Relaxed surfaces of SnInAgS2Se2 (Imma)

Miller indices refer to the conventional cell with roughly a = 7.8 Å, b = 7.8 Å, c = 11.0 Å. A slab's termination, or an adsorbate's site, needn't be the most stable one. Unless it was free, the lattice is the bulk crystal's, which may come from another functional.

A (001) slab (8 Ag, 8 In, 16 S, 16 Se and 8 Sn atoms), relaxed in r2SCAN with the first 28 atoms held:
56
Lattice="7.8673 0 0 0 15.5518 0 0 0 25.5042" pbc="T T F"
Sn 0 0 10.968
Sn 3.934 0 10.968
Se 1.967 1.885 10.965
Se 5.9 1.885 10.971
Se 1.967 5.891 10.965
Se 5.9 5.891 10.971
Sn 0 7.776 10.968
Sn 3.934 7.776 10.968
Se 1.967 9.661 10.965
Se 5.9 9.661 10.971
Se 1.967 13.667 10.965
Se 5.9 13.667 10.971
Ag 5.9 3.888 12.752
Ag 5.9 11.664 12.752
S 0.194 0 13.543
S 3.74 0 13.543
S 0.194 7.776 13.543
S 3.74 7.776 13.543
In 1.967 1.944 13.744
In 1.967 5.832 13.744
In 1.967 9.72 13.744
In 1.967 13.608 13.744
S 0.194 3.888 13.944
S 3.74 3.888 13.944
S 0.194 11.664 13.944
S 3.74 11.664 13.944
Ag 5.9 0 14.736
Ag 5.9 7.776 14.736
S 4.167 3.956 7.781
S 7.634 3.956 7.781
S 4.167 11.596 7.781
S 7.634 11.596 7.781
Ag 1.967 0 7.877
In 5.9 2.249 8.315
In 5.9 5.8 8.303
In 5.9 9.752 8.303
In 5.9 13.303 8.315
S 4.261 0 8.356
S 7.54 0 8.356
S 4.121 7.776 8.389
S 7.68 7.776 8.389
Ag 1.967 3.971 8.943
Ag 1.967 11.58 8.943
Sn 4.054 4.068 16.368
Sn 7.747 4.068 16.368
Sn 4.054 11.484 16.368
Sn 7.747 11.484 16.368
Se 1.967 5.835 16.594
Se 1.967 9.716 16.594
Se 5.9 2.186 16.761
Se 1.967 2.34 16.754
Se 5.9 5.891 16.783
Se 5.9 9.661 16.783
Se 1.967 13.212 16.754
Se 5.9 13.365 16.761
Ag 1.967 0 17.279
